Relaxed surfaces of Sr4NaLiCo16Al12Si4 (P4/mmm)

Miller indices refer to the conventional cell with roughly a = 5.6 Å, c = 19.2 Å. A slab's termination, or an adsorbate's site, needn't be the most stable one. Unless it was free, the lattice is the bulk crystal's, which may come from another functional.

A (001) slab (12 Al, 16 Co, 1 Li, 1 Na, 4 Si and 4 Sr atoms), relaxed in r2SCAN with the first 20 atoms held:
38
Lattice="5.6 0 0 0 5.6 0 0 0 31.9126" pbc="T T F"
Co 1.4 1.4 12.971
Co 4.2 1.4 12.971
Co 1.4 4.2 12.971
Co 4.2 4.2 12.971
Al 2.8 0 14.388
Al 0 2.8 14.388
Al 0 0 14.46
Al 2.8 2.8 14.463
Co 1.4 1.4 15.878
Co 4.2 1.4 15.878
Co 1.4 4.2 15.878
Co 4.2 4.2 15.878
Al 0 0 17.308
Al 2.8 0 17.308
Al 0 2.8 17.308
Al 2.8 2.8 17.308
Co 1.4 1.4 18.739
Co 4.2 1.4 18.739
Co 1.4 4.2 18.739
Co 4.2 4.2 18.739
Na 0 0 7.428
Li 2.8 2.8 7.786
Sr 2.8 0 10.395
Sr 0 2.8 10.395
Si 0 0 11.825
Si 2.8 2.8 11.822
Al 0 0 20.162
Al 2.8 0 20.233
Al 0 2.8 20.233
Al 2.8 2.8 20.162
Co 1.4 1.4 21.639
Co 4.2 1.4 21.639
Co 1.4 4.2 21.639
Co 4.2 4.2 21.639
Si 0 0 22.816
Si 2.8 2.8 22.816
Sr 2.8 0 24.175
Sr 0 2.8 24.175

A (111) slab (36 Al, 48 Co, 3 Li, 3 Na, 12 Si and 12 Sr atoms, net moment 0.1 μB), relaxed in r2SCAN with the first 48 atoms held:
114
Lattice="7.9196 0 0 3.9598 19.6205 0 0 0 27.5982" pbc="T T F"
Al 3.96 1.189 11.607
Al 7.92 1.191 11.607
Sr 5.94 10.86 11.578
Sr 9.899 10.86 11.578
Co 1.98 2.65 11.908
Co 5.939 2.65 11.908
Si 3.96 3.777 12.14
Si 7.92 3.784 12.142
Co 3.96 13.374 12.097
Co 7.92 13.374 12.096
Al 5.94 14.762 12.382
Al 9.899 14.762 12.382
Co 3.96 16.221 12.683
Co 7.92 16.221 12.683
Li 3.96 7.812 12.972
Na 7.92 7.812 12.972
Al 5.94 17.623 12.972
Al 9.899 17.623 12.972
Co 3.96 19.024 13.26
Co 7.92 19.024 13.261
Al 1.98 0.863 13.561
Al 5.94 0.863 13.561
Co 3.96 2.251 13.847
Co 7.92 2.25 13.848
Si 3.96 11.848 13.803
Si 7.92 11.841 13.802
Co 5.939 12.975 14.035
Co 9.9 12.975 14.035
Al 3.96 14.436 14.337
Al 7.92 14.434 14.336
Sr 1.98 4.764 14.365
Sr 5.94 4.764 14.365
Co 5.94 15.822 14.622
Co 9.899 15.822 14.622
Al 3.96 17.223 14.911
Al 7.92 17.223 14.911
Co 5.94 18.624 15.2
Co 9.899 18.624 15.2
Al 3.96 0.392 15.486
Al 7.92 0.389 15.485
Sr 5.94 10.061 15.457
Sr 9.899 10.061 15.457
Co 1.979 1.851 15.786
Co 5.94 1.851 15.786
Si 3.96 2.985 16.02
Si 7.92 2.978 16.018
Co 3.96 12.575 15.974
Co 7.92 12.575 15.975
Sr 5.95 12.302 7.438
Sr 9.89 12.302 7.438
Co 3.96 14.323 8.339
Co 7.92 14.315 8.348
Al 5.942 15.647 8.456
Al 9.897 15.647 8.456
Na 3.96 8.892 8.839
Co 3.96 17.04 8.794
Co 7.92 17.041 8.796
Li 7.919 9.108 8.979
Al 5.94 18.458 9.043
Al 9.899 18.458 9.043
Co 3.96 0.242 9.371
Co 7.92 0.243 9.37
Al 1.98 1.658 9.621
Al 5.94 1.658 9.621
Si 3.96 12.701 9.894
Si 7.92 12.675 9.893
Co 3.96 2.947 10.039
Co 7.919 2.946 10.042
Sr 1.98 5.317 10.179
Sr 5.939 5.317 10.179
Co 5.942 13.792 10.17
Co 9.897 13.792 10.17
Al 3.96 15.292 10.486
Al 7.92 15.291 10.487
Co 5.94 16.636 10.767
Co 9.899 16.636 10.767
Al 3.96 18.051 10.998
Al 7.92 18.051 10.998
Co 5.939 19.432 11.343
Co 9.9 19.432 11.343
Al 5.939 13.993 16.254
Al 9.9 13.993 16.254
Co 3.96 15.414 16.542
Co 7.92 15.415 16.541
Li 7.919 7.036 16.925
Al 5.94 16.804 16.858
Al 9.9 16.804 16.858
Co 3.96 18.21 17.117
Co 7.92 18.21 17.118
Al 1.98 0.007 17.419
Al 5.94 0.007 17.419
Co 3.96 1.423 17.721
Co 7.92 1.422 17.72
Si 3.96 11.147 17.764
Si 7.92 11.137 17.764
Co 5.945 12.199 17.853
Co 9.895 12.199 17.853
Al 3.96 13.637 18.306
Al 7.92 13.639 18.304
Sr 1.98 3.844 18.381
Sr 5.939 3.844 18.38
Na 3.959 8.195 18.396
Co 5.94 15.002 18.464
Co 9.9 15.002 18.464
Al 3.96 16.375 18.864
Al 7.92 16.375 18.865
Co 5.94 17.798 19.041
Co 9.899 17.798 19.041
Al 3.96 19.091 19.436
Al 7.92 19.093 19.438
Co 1.98 0.955 19.613
Co 5.939 0.955 19.613
Si 3.96 1.922 19.981
Si 7.92 1.917 19.978

A (113) slab (48 Al, 64 Co, 4 Li, 4 Na, 16 Si and 16 Sr atoms, net moment 1.4 μB), relaxed in r2SCAN with the first 108 atoms held:
152
Lattice="7.9196 0 0 3.9598 22.5921 0 0 0 33.7086" pbc="T T F"
Co 3.96 16.521 12.083
Co 7.92 16.522 12.082
Co 5.939 13.047 12.262
Co 9.9 13.047 12.262
Co 3.96 9.533 12.418
Co 7.92 9.533 12.417
Al 5.94 17.789 12.866
Al 9.899 17.789 12.866
Al 3.96 14.264 13.014
Al 7.92 14.264 13.014
Al 1.98 10.738 13.163
Al 5.94 10.738 13.163
Si 3.96 7.513 13.497
Si 7.92 7.507 13.493
Co 3.96 18.994 13.611
Co 7.92 18.994 13.612
Co 5.939 15.48 13.767
Co 9.9 15.48 13.767
Co 3.96 12.006 13.946
Co 7.92 12.005 13.946
Co 1.98 8.492 14.102
Co 5.939 8.492 14.102
Sr 1.98 5.268 14.436
Sr 5.94 5.268 14.436
Al 3.96 16.686 14.512
Al 7.92 16.684 14.511
Na 3.96 1.926 14.699
Li 7.92 1.926 14.699
Al 5.94 13.223 14.699
Al 9.899 13.223 14.699
Al 3.96 9.761 14.886
Al 7.92 9.759 14.885
Sr 5.94 21.177 14.961
Sr 9.899 21.177 14.961
Co 5.94 17.953 15.295
Co 9.899 17.953 15.295
Co 3.96 14.44 15.451
Co 7.92 14.439 15.451
Co 1.98 10.965 15.63
Co 5.94 10.965 15.63
Co 3.96 7.451 15.786
Co 7.92 7.451 15.786
Si 3.96 18.938 15.904
Si 7.92 18.932 15.9
Al 5.94 15.707 16.234
Al 9.899 15.707 16.234
Al 3.96 12.181 16.383
Al 7.92 12.181 16.383
Al 1.98 8.656 16.531
Al 5.94 8.656 16.531
Si 3.96 5.425 16.861
Si 7.92 5.431 16.865
Co 3.96 16.912 16.98
Co 7.92 16.912 16.979
Co 5.94 13.398 17.135
Co 9.899 13.398 17.135
Co 3.96 9.923 17.315
Co 7.92 9.924 17.314
Co 1.979 6.41 17.47
Co 5.94 6.41 17.47
Sr 1.98 3.186 17.805
Sr 5.94 3.186 17.805
Al 3.96 14.602 17.879
Al 7.92 14.604 17.88
Al 1.98 11.14 18.067
Al 5.94 11.14 18.067
Na 3.96 22.436 18.067
Li 7.92 22.436 18.067
Al 3.96 7.677 18.253
Al 7.92 7.679 18.255
Sr 5.94 19.095 18.329
Sr 9.899 19.095 18.329
Co 5.939 15.871 18.663
Co 9.9 15.871 18.663
Co 3.96 12.357 18.819
Co 7.92 12.357 18.819
Co 1.98 8.882 18.999
Co 5.939 8.882 18.999
Co 3.96 5.368 19.155
Co 7.92 5.369 19.154
Si 3.96 16.85 19.268
Si 7.92 16.856 19.272
Al 5.94 13.625 19.602
Al 9.899 13.625 19.602
Al 3.96 10.099 19.751
Al 7.92 10.099 19.751
Al 1.98 6.574 19.899
Al 5.94 6.574 19.899
Si 3.96 3.349 20.233
Si 7.92 3.343 20.229
Co 3.96 14.83 20.347
Co 7.92 14.83 20.348
Co 5.939 11.316 20.503
Co 9.9 11.316 20.503
Co 3.96 7.841 20.682
Co 7.92 7.841 20.683
Co 1.98 4.328 20.838
Co 5.939 4.328 20.838
Al 3.96 12.522 21.248
Al 7.92 12.52 21.247
Al 1.98 9.058 21.435
Al 5.94 9.058 21.435
Li 3.96 20.354 21.435
Na 7.92 20.354 21.435
Al 3.96 5.597 21.623
Al 7.92 5.595 21.621
Sr 5.94 17.013 21.697
Sr 9.899 17.013 21.697
Sr 1.98 10.237 7.695
Sr 5.94 10.237 7.695
Co 3.96 11.733 9.214
Co 7.92 11.733 9.214
Al 5.94 12.924 9.768
Al 9.899 12.924 9.768
Si 3.96 9.668 10.112
Si 7.92 9.667 10.111
Co 3.96 14.107 10.584
Co 7.92 14.107 10.584
Co 1.98 10.608 10.762
Co 5.94 10.608 10.762
Sr 1.981 7.446 11.063
Sr 5.939 7.446 11.063
Al 5.94 15.351 11.29
Al 9.899 15.351 11.29
Al 3.96 11.876 11.558
Al 7.92 11.876 11.558
Co 5.943 13.791 22.034
Co 9.897 13.791 22.034
Co 3.96 10.276 22.165
Co 7.92 10.276 22.164
Co 1.98 6.803 22.325
Co 5.939 6.803 22.325
Si 3.96 14.726 22.661
Si 7.92 14.736 22.662
Al 5.94 11.496 22.938
Al 9.899 11.496 22.938
Al 3.96 7.952 23.172
Al 7.92 7.952 23.171
Co 3.96 12.707 23.707
Co 7.92 12.71 23.703
Co 1.98 9.218 23.836
Co 5.94 9.218 23.836
Al 3.96 10.301 24.65
Al 7.92 10.302 24.647
Li 7.92 18.161 24.555
Na 3.96 18.568 24.704
Sr 5.941 14.747 25.155
Sr 9.899 14.747 25.155
Co 5.939 11.628 25.323
Co 9.9 11.628 25.323
Si 3.96 12.403 26.009
Si 7.92 12.405 26.003

A (112) slab (36 Al, 48 Co, 3 Li, 3 Na, 12 Si and 12 Sr atoms, net moment 1 μB), relaxed in r2SCAN with the first 58 atoms held:
114
Lattice="7.9196 0 0 0 20.7847 0 0 0 29.2773" pbc="T T F"
Co 0 0.238 11.984
Co 3.96 0.239 11.983
Na 0 5.866 12.161
Li 3.96 5.866 12.161
Al 0 16.258 12.161
Al 3.96 16.258 12.161
Co 0 11.494 12.339
Co 3.96 11.493 12.34
Co 1.98 17.581 12.706
Co 5.939 17.581 12.706
Al 1.98 12.804 12.879
Al 5.94 12.804 12.879
Sr 1.98 2.611 12.961
Sr 5.94 2.611 12.961
Al 0 18.889 13.245
Al 3.96 18.891 13.246
Co 0 14.181 13.447
Co 3.96 14.181 13.446
Si 0 9.669 13.728
Si 3.96 9.675 13.731
Co 1.979 20.269 13.814
Co 5.94 20.269 13.814
Al 1.98 15.504 13.992
Al 5.94 15.504 13.992
Co 1.98 10.739 14.17
Co 5.939 10.739 14.17
Si 0 0.548 14.252
Si 3.96 0.555 14.255
Co 0 16.827 14.537
Co 3.96 16.827 14.537
Al 0 12.116 14.737
Al 3.96 12.119 14.738
Sr 1.98 7.612 15.022
Sr 5.94 7.612 15.022
Al 1.98 18.204 15.105
Al 5.94 18.204 15.105
Co 1.98 13.427 15.277
Co 5.94 13.427 15.277
Co 0 19.514 15.644
Co 3.96 19.514 15.645
Li 0 4.357 15.822
Na 3.96 4.357 15.822
Al 0 14.75 15.822
Al 3.96 14.75 15.822
Co 0 9.985 16.001
Co 3.96 9.985 16
Co 1.98 16.072 16.367
Co 5.94 16.072 16.367
Al 1.98 11.295 16.54
Al 5.94 11.295 16.54
Sr 1.98 1.103 16.623
Sr 5.94 1.103 16.623
Al 0 17.383 16.907
Al 3.96 17.38 16.906
Co 0 12.672 17.108
Co 3.96 12.672 17.108
Si 0 8.167 17.392
Si 3.96 8.16 17.389
Sr 1.98 11.451 7.556
Sr 5.939 11.451 7.556
Co 0 13.166 8.823
Co 3.96 13.169 8.822
Al 1.979 14.44 9.181
Al 5.94 14.44 9.181
Co 0 15.728 9.797
Co 3.96 15.728 9.797
Si 0 11.268 10.031
Si 3.96 11.27 10.028
Al 1.98 17.068 10.287
Al 5.94 17.068 10.287
Co 1.98 12.297 10.521
Co 5.94 12.297 10.521
Co 0 18.375 10.878
Co 3.96 18.375 10.876
Al 0 13.68 11.115
Al 3.96 13.68 11.115
Sr 1.989 9.212 11.311
Sr 5.931 9.212 11.311
Al 1.98 19.717 11.396
Al 5.94 19.717 11.396
Co 1.98 14.948 11.641
Co 5.94 14.948 11.641
Co 1.983 18.757 17.484
Co 5.937 18.757 17.484
Co 1.981 9.209 17.743
Co 5.939 9.209 17.743
Al 1.98 13.962 17.663
Al 5.94 13.962 17.663
Si 0 19.778 17.935
Si 3.96 19.788 17.936
Co 0 15.301 18.178
Co 3.96 15.301 18.178
Al 0 10.545 18.472
Al 3.96 10.544 18.469
Al 1.98 16.63 18.739
Al 5.939 16.63 18.739
Co 1.98 11.875 18.899
Co 5.94 11.875 18.899
Na 0 3.441 19.244
Li 3.96 2.773 19.275
Co 0 17.956 19.308
Co 3.96 17.958 19.304
Al 0 13.157 19.553
Al 3.96 13.157 19.552
Co 1.98 14.527 19.994
Co 5.94 14.527 19.994
Sr 1.981 20.22 20.395
Sr 5.939 20.22 20.395
Al 0 15.728 20.623
Al 3.96 15.729 20.621
Co 1.98 17.156 21.072
Co 5.94 17.156 21.072
Si 0 18.032 21.622
Si 3.96 18.035 21.616

A (110) slab (36 Al, 48 Co, 3 Li, 3 Na, 12 Si and 12 Sr atoms), relaxed in r2SCAN with the first 38 atoms held:
114
Lattice="7.9196 0 0 0 19.2167 0 0 0 25.2999" pbc="T T F"
Al 1.98 0 11.66
Al 5.94 0 11.66
Co 0 1.431 11.66
Co 3.96 1.431 11.661
Al 1.98 2.92 11.66
Al 5.94 2.92 11.66
Co 0 4.338 11.661
Co 3.96 4.338 11.66
Sr 1.98 6.904 11.66
Sr 5.94 6.904 11.66
Sr 1.98 12.312 11.66
Sr 5.94 12.312 11.66
Co 0 14.879 11.661
Co 3.96 14.879 11.66
Al 1.98 16.296 11.66
Al 5.94 16.296 11.66
Co 0 17.786 11.66
Co 3.96 17.786 11.661
Al 0 0 13.64
Al 3.96 0 13.64
Co 1.98 1.431 13.64
Co 5.939 1.431 13.64
Al 0 2.845 13.64
Al 3.96 2.848 13.64
Co 1.979 4.338 13.64
Co 5.94 4.338 13.64
Si 0 5.488 13.64
Si 3.96 5.495 13.64
Li 0 9.608 13.64
Na 3.96 9.608 13.64
Si 0 13.729 13.64
Si 3.96 13.721 13.64
Co 1.979 14.879 13.64
Co 5.94 14.879 13.64
Al 0 16.371 13.64
Al 3.96 16.369 13.64
Co 1.98 17.786 13.64
Co 5.939 17.786 13.64
Sr 1.988 6.43 7.383
Sr 5.931 6.43 7.383
Sr 1.988 12.786 7.383
Sr 5.931 12.786 7.383
Al 1.981 0 7.641
Al 5.939 0 7.641
Al 1.98 2.874 7.641
Al 5.94 2.874 7.641
Al 1.98 16.343 7.641
Al 5.94 16.343 7.641
Co 0 1.438 7.687
Co 3.96 1.439 7.688
Co 0 17.778 7.687
Co 3.96 17.777 7.688
Co 0 4.198 7.794
Co 3.96 4.198 7.797
Co 0 15.018 7.794
Co 3.96 15.019 7.797
Na 0 9.608 9.293
Li 3.96 9.608 9.319
Al 0 0 9.642
Al 3.96 0 9.642
Co 1.98 1.423 9.701
Co 5.94 1.423 9.701
Al 0 2.8 9.696
Al 3.96 2.799 9.698
Co 1.98 4.327 9.695
Co 5.94 4.327 9.695
Si 0 5.462 9.652
Si 3.96 5.461 9.654
Si 0 13.754 9.652
Si 3.96 13.756 9.654
Co 1.98 14.89 9.695
Co 5.94 14.89 9.695
Al 0 16.417 9.696
Al 3.96 16.418 9.698
Co 1.98 17.793 9.701
Co 5.94 17.793 9.701
Al 1.98 0 15.632
Al 5.94 0 15.632
Co 0 1.428 15.601
Co 3.96 1.428 15.601
Al 1.98 2.88 15.609
Al 5.94 2.88 15.609
Co 0 4.329 15.619
Co 3.96 4.331 15.618
Co 0 14.888 15.619
Co 3.96 14.886 15.618
Al 1.98 16.337 15.609
Al 5.94 16.337 15.609
Co 0 17.789 15.601
Co 3.96 17.789 15.601
Sr 1.974 6.876 15.737
Sr 5.946 6.876 15.737
Sr 1.974 12.341 15.737
Sr 5.946 12.341 15.737
Co 1.98 1.428 17.567
Co 5.939 1.428 17.567
Co 1.98 4.28 17.555
Co 5.939 4.28 17.555
Co 1.98 14.937 17.555
Co 5.939 14.937 17.555
Co 1.98 17.789 17.567
Co 5.939 17.789 17.567
Al 0 0 17.683
Al 3.96 0 17.683
Al 0 2.786 17.69
Al 3.96 2.787 17.69
Si 0 5.318 17.707
Si 3.96 5.322 17.701
Li 3.96 9.608 17.71
Si 0 13.899 17.707
Si 3.96 13.895 17.701
Al 0 16.431 17.69
Al 3.96 16.43 17.69
Na 0 9.608 18.107

A (113) slab (48 Al, 64 Co, 4 Li, 4 Na, 16 Si and 16 Sr atoms, net moment 1.1 μB), relaxed in r2SCAN with the first 107 atoms held:
152
Lattice="7.9196 0 0 3.9598 22.5921 0 0 0 33.7086" pbc="T T F"
Sr 1.98 5.268 12.012
Sr 5.94 5.268 12.012
Al 3.96 16.686 12.087
Al 7.92 16.684 12.086
Li 7.92 1.926 12.274
Al 5.94 13.223 12.274
Al 9.899 13.223 12.274
Al 3.96 9.761 12.462
Al 7.92 9.759 12.46
Co 5.94 17.953 12.87
Co 9.899 17.953 12.87
Co 3.96 14.44 13.026
Co 7.92 14.439 13.026
Co 1.98 10.965 13.206
Co 5.94 10.965 13.206
Co 3.96 7.451 13.361
Co 7.92 7.451 13.362
Si 3.96 18.938 13.479
Si 7.92 18.932 13.475
Al 5.94 15.707 13.809
Al 9.899 15.707 13.809
Al 3.96 12.181 13.958
Al 7.92 12.181 13.958
Al 1.98 8.656 14.106
Al 5.94 8.656 14.106
Si 3.96 5.425 14.436
Si 7.92 5.431 14.44
Co 3.96 16.912 14.555
Co 7.92 16.912 14.554
Co 5.94 13.398 14.71
Co 9.899 13.398 14.71
Co 3.96 9.923 14.89
Co 7.92 9.924 14.889
Co 1.979 6.41 15.045
Co 5.94 6.41 15.045
Sr 1.98 3.186 15.38
Sr 5.94 3.186 15.38
Al 3.96 14.602 15.454
Al 7.92 14.604 15.455
Al 1.98 11.14 15.642
Al 5.94 11.14 15.642
Na 3.96 22.436 15.642
Li 7.92 22.436 15.642
Al 3.96 7.677 15.828
Al 7.92 7.679 15.83
Sr 5.94 19.095 15.904
Sr 9.899 19.095 15.904
Co 5.939 15.871 16.239
Co 9.9 15.871 16.239
Co 3.96 12.357 16.394
Co 7.92 12.357 16.394
Co 1.98 8.882 16.574
Co 5.939 8.882 16.574
Co 3.96 5.368 16.73
Co 7.92 5.369 16.729
Si 3.96 16.85 16.844
Si 7.92 16.856 16.847
Al 5.94 13.625 17.178
Al 9.899 13.625 17.178
Al 3.96 10.099 17.326
Al 7.92 10.099 17.326
Al 1.98 6.574 17.474
Al 5.94 6.574 17.474
Si 3.96 3.349 17.808
Si 7.92 3.343 17.805
Co 3.96 14.83 17.922
Co 7.92 14.83 17.923
Co 5.939 11.316 18.078
Co 9.9 11.316 18.078
Co 3.96 7.841 18.258
Co 7.92 7.841 18.258
Co 1.98 4.328 18.413
Co 5.939 4.328 18.413
Sr 1.98 1.103 18.748
Sr 5.94 1.103 18.748
Al 3.96 12.522 18.824
Al 7.92 12.52 18.822
Al 1.98 9.058 19.01
Al 5.94 9.058 19.01
Li 3.96 20.354 19.01
Na 7.92 20.354 19.01
Al 3.96 5.597 19.198
Al 7.92 5.595 19.197
Sr 5.94 17.013 19.272
Sr 9.899 17.013 19.272
Co 5.94 13.789 19.607
Co 9.899 13.789 19.607
Co 3.96 10.275 19.762
Co 7.92 10.275 19.763
Co 1.98 6.8 19.942
Co 5.94 6.8 19.942
Co 3.96 3.287 20.097
Co 7.92 3.286 20.098
Si 3.96 14.774 20.216
Si 7.92 14.767 20.212
Al 5.94 11.542 20.546
Al 9.899 11.542 20.546
Al 3.96 8.017 20.694
Al 7.92 8.017 20.694
Al 1.98 4.492 20.843
Al 5.94 4.492 20.843
Co 3.96 12.748 21.291
Co 7.92 12.748 21.29
Co 1.98 9.234 21.446
Co 5.94 9.234 21.446
Co 3.96 5.759 21.626
Co 7.92 5.759 21.626
Si 3.96 9.884 7.709
Si 7.92 9.883 7.711
Co 1.98 10.673 8.379
Co 5.94 10.673 8.379
Sr 1.98 7.571 8.604
Sr 5.94 7.571 8.604
Al 3.96 11.986 9.066
Al 7.92 11.987 9.065
Co 5.94 13.066 9.874
Co 9.899 13.066 9.874
Co 3.96 9.571 10.002
Co 7.92 9.572 10.003
Al 3.96 14.33 10.538
Al 7.92 14.331 10.537
Al 1.98 10.785 10.77
Al 5.939 10.785 10.77
Si 3.96 7.506 11.044
Si 7.92 7.515 11.045
Co 5.94 15.477 11.386
Co 9.899 15.477 11.386
Co 3.96 12.007 11.548
Co 7.92 12.007 11.547
Co 1.981 8.497 11.679
Co 5.938 8.497 11.679
Al 3.96 10.398 22.156
Al 7.92 10.393 22.151
Li 7.92 18.131 22.291
Na 3.96 18.74 22.262
Al 1.981 6.928 22.421
Al 5.939 6.928 22.421
Sr 5.931 14.867 22.67
Sr 9.908 14.867 22.67
Co 5.943 11.677 22.957
Co 9.896 11.677 22.957
Co 3.96 8.17 23.125
Co 7.92 8.165 23.127
Si 3.96 12.604 23.607
Si 7.92 12.603 23.601
Al 1.98 9.344 23.949
Al 5.94 9.344 23.949
Co 3.96 10.545 24.507
Co 7.92 10.545 24.492
Na 7.92 15.753 25.906
Sr 5.952 12.066 26.045
Sr 9.887 12.066 26.045

A (110) slab (36 Al, 48 Co, 3 Li, 3 Na, 12 Si and 12 Sr atoms, net moment 0.4 μB), relaxed in r2SCAN with the first 58 atoms held:
114
Lattice="7.9196 0 0 0 19.2167 0 0 0 27.2793" pbc="T T F"
Al 0 0 11.66
Al 3.96 0 11.66
Co 1.98 1.431 11.66
Co 5.939 1.431 11.66
Al 0 2.845 11.66
Al 3.96 2.848 11.66
Co 1.979 4.338 11.66
Co 5.94 4.338 11.66
Si 0 5.488 11.66
Si 3.96 5.495 11.66
Li 0 9.608 11.66
Na 3.96 9.608 11.66
Si 0 13.729 11.66
Si 3.96 13.721 11.66
Co 1.979 14.879 11.66
Co 5.94 14.879 11.66
Al 0 16.371 11.66
Al 3.96 16.369 11.66
Co 1.98 17.786 11.66
Co 5.939 17.786 11.66
Al 1.98 0 13.64
Al 5.94 0 13.64
Co 0 1.431 13.64
Co 3.96 1.431 13.639
Al 1.98 2.92 13.64
Al 5.94 2.92 13.64
Co 0 4.338 13.639
Co 3.96 4.338 13.64
Sr 1.98 6.904 13.64
Sr 5.94 6.904 13.64
Sr 1.98 12.312 13.64
Sr 5.94 12.312 13.64
Co 0 14.879 13.639
Co 3.96 14.879 13.64
Al 1.98 16.296 13.64
Al 5.94 16.296 13.64
Co 0 17.786 13.64
Co 3.96 17.786 13.639
Al 0 0 15.62
Al 3.96 0 15.62
Co 1.98 1.431 15.62
Co 5.94 1.431 15.62
Al 0 2.848 15.62
Al 3.96 2.845 15.62
Co 1.98 4.338 15.62
Co 5.939 4.338 15.62
Si 0 5.495 15.62
Si 3.96 5.488 15.62
Na 0 9.608 15.62
Li 3.96 9.608 15.62
Si 0 13.721 15.62
Si 3.96 13.729 15.62
Co 1.98 14.879 15.62
Co 5.939 14.879 15.62
Al 0 16.369 15.62
Al 3.96 16.371 15.62
Co 1.98 17.786 15.62
Co 5.94 17.786 15.62
Na 0 9.608 7.861
Sr 1.968 6.476 9.387
Sr 5.951 6.476 9.387
Sr 1.968 12.741 9.387
Sr 5.951 12.741 9.387
Al 1.979 0 9.625
Al 5.94 0 9.625
Al 1.981 2.889 9.612
Al 5.939 2.889 9.612
Al 1.981 16.328 9.612
Al 5.939 16.328 9.612
Co 0 1.444 9.674
Co 3.96 1.443 9.676
Co 0 17.773 9.674
Co 3.96 17.774 9.676
Co 0 4.227 9.775
Co 3.96 4.233 9.775
Co 0 14.989 9.775
Co 3.96 14.984 9.775
Al 1.98 0 17.61
Al 5.94 0 17.61
Co 0 1.427 17.579
Co 3.96 1.426 17.578
Al 1.979 2.877 17.588
Al 5.941 2.877 17.588
Co 0 4.331 17.599
Co 3.96 4.319 17.597
Co 0 14.886 17.599
Co 3.96 14.897 17.597
Al 1.979 16.339 17.588
Al 5.941 16.339 17.588
Co 0 17.79 17.579
Co 3.96 17.791 17.578
Sr 1.979 6.87 17.733
Sr 5.941 6.87 17.733
Sr 1.979 12.347 17.733
Sr 5.941 12.347 17.733
Co 1.977 1.423 19.547
Co 5.942 1.423 19.547
Co 1.976 4.267 19.538
Co 5.944 4.267 19.538
Co 1.976 14.949 19.538
Co 5.944 14.949 19.538
Co 1.977 17.794 19.547
Co 5.942 17.794 19.547
Al 0 0 19.661
Al 3.96 0 19.663
Al 0 2.782 19.668
Al 3.96 2.769 19.668
Si 0 5.318 19.688
Si 3.96 5.275 19.694
Si 0 13.898 19.688
Si 3.96 13.941 19.694
Al 0 16.435 19.668
Al 3.96 16.448 19.668
Li 0 9.608 19.82

A (102) slab (36 Al, 48 Co, 3 Li, 3 Na, 12 Si and 12 Sr atoms, net moment 0.7 μB), relaxed in r2SCAN with the first 48 atoms held:
114
Lattice="5.6 0 0 0 22.2423 0 0 0 29.6105" pbc="T T F"
Al 0 12.67 12.125
Sr 0 1.735 12.234
Al 2.8 12.734 12.163
Co 1.4 21.055 12.151
Co 4.2 21.055 12.151
Sr 2.8 7.818 12.538
Co 1.4 10.74 12.621
Co 4.2 10.74 12.621
Al 0 19.063 12.611
Al 2.8 19.126 12.647
Co 1.4 17.134 13.106
Co 4.2 17.134 13.106
Si 0 9.035 13.248
Li 2.8 4.072 13.596
Al 0 15.193 13.596
Al 2.8 15.193 13.596
Si 0 21.351 13.944
Co 1.4 13.252 14.085
Co 4.2 13.252 14.085
Al 2.8 11.26 14.544
Al 0 11.322 14.581
Co 1.4 19.645 14.571
Co 4.2 19.645 14.571
Sr 2.8 0.325 14.653
Sr 0 6.408 14.957
Co 1.4 9.33 15.04
Co 4.2 9.33 15.04
Al 2.8 17.651 15.028
Al 0 17.716 15.066
Co 1.4 15.724 15.526
Co 4.2 15.724 15.526
Si 2.8 7.631 15.67
Na 0 2.662 16.015
Al 0 13.783 16.015
Al 2.8 13.783 16.015
Si 2.8 19.934 16.359
Co 1.4 11.842 16.504
Co 4.2 11.842 16.504
Al 0 9.85 16.963
Al 2.8 9.915 17.001
Co 1.4 18.236 16.989
Co 4.2 18.236 16.989
Sr 0 21.158 17.072
Sr 2.8 4.998 17.376
Al 0 16.243 17.449
Co 1.4 7.921 17.459
Co 4.2 7.921 17.459
Al 2.8 16.306 17.485
Sr 2.803 11.165 7.595
Co 4.245 14.039 7.841
Co 1.343 14.052 7.829
Al 5.599 21.777 7.82
Al 2.796 21.756 7.883
Si 0.012 12.165 8.314
Co 1.374 19.953 8.361
Co 4.22 19.956 8.358
Al 2.796 18.046 8.67
Al 5.594 18.014 8.68
Li 2.816 7.173 8.987
Si 5.596 1.912 9.107
Co 4.164 16.062 9.149
Co 1.415 16.07 9.16
Sr 2.795 3.068 9.395
Co 1.393 0.263 9.719
Co 4.204 0.263 9.719
Al 2.785 14.112 9.774
Al 0.006 14.219 9.844
Sr 0.01 9.414 10.041
Co 1.394 12.197 10.205
Co 4.221 12.205 10.187
Al 2.798 20.456 10.22
Al 5.599 20.528 10.257
Co 1.397 18.542 10.693
Co 4.2 18.543 10.694
Na 0.007 5.454 10.773
Si 2.804 10.504 10.787
Al 2.798 16.61 11.141
Al 5.595 16.612 11.132
Si 2.799 0.532 11.513
Co 1.404 14.683 11.711
Co 4.196 14.681 11.707
Co 1.396 14.296 17.906
Co 4.204 14.293 17.901
Si 0 6.197 18.09
Al 2.797 12.36 18.478
Al 5.596 12.362 18.469
Li 2.793 1.25 18.69
Si 0 18.46 18.823
Co 1.399 10.431 18.917
Co 4.198 10.432 18.918
Al 2.799 8.447 19.353
Al 5.598 8.517 19.388
Co 1.421 16.765 19.433
Co 4.19 16.771 19.419
Sr 2.803 19.569 19.557
Al 2.806 14.746 19.771
Al 5.583 14.852 19.84
Co 1.404 6.47 19.89
Co 4.194 6.47 19.889
Sr 5.598 3.66 20.131
Si 2.798 4.824 20.504
Co 1.368 12.905 20.457
Co 4.213 12.895 20.453
Al 5.598 10.926 20.942
Al 2.794 10.953 20.931
Na 0.02 21.938 20.891
Co 4.179 9.018 21.249
Co 1.417 9.015 21.252
Si 2.807 16.795 21.309
Al 5.596 7.211 21.725
Al 2.801 7.199 21.789
Co 1.438 14.919 21.77
Co 4.145 14.903 21.799
Sr 0.002 17.775 22.039
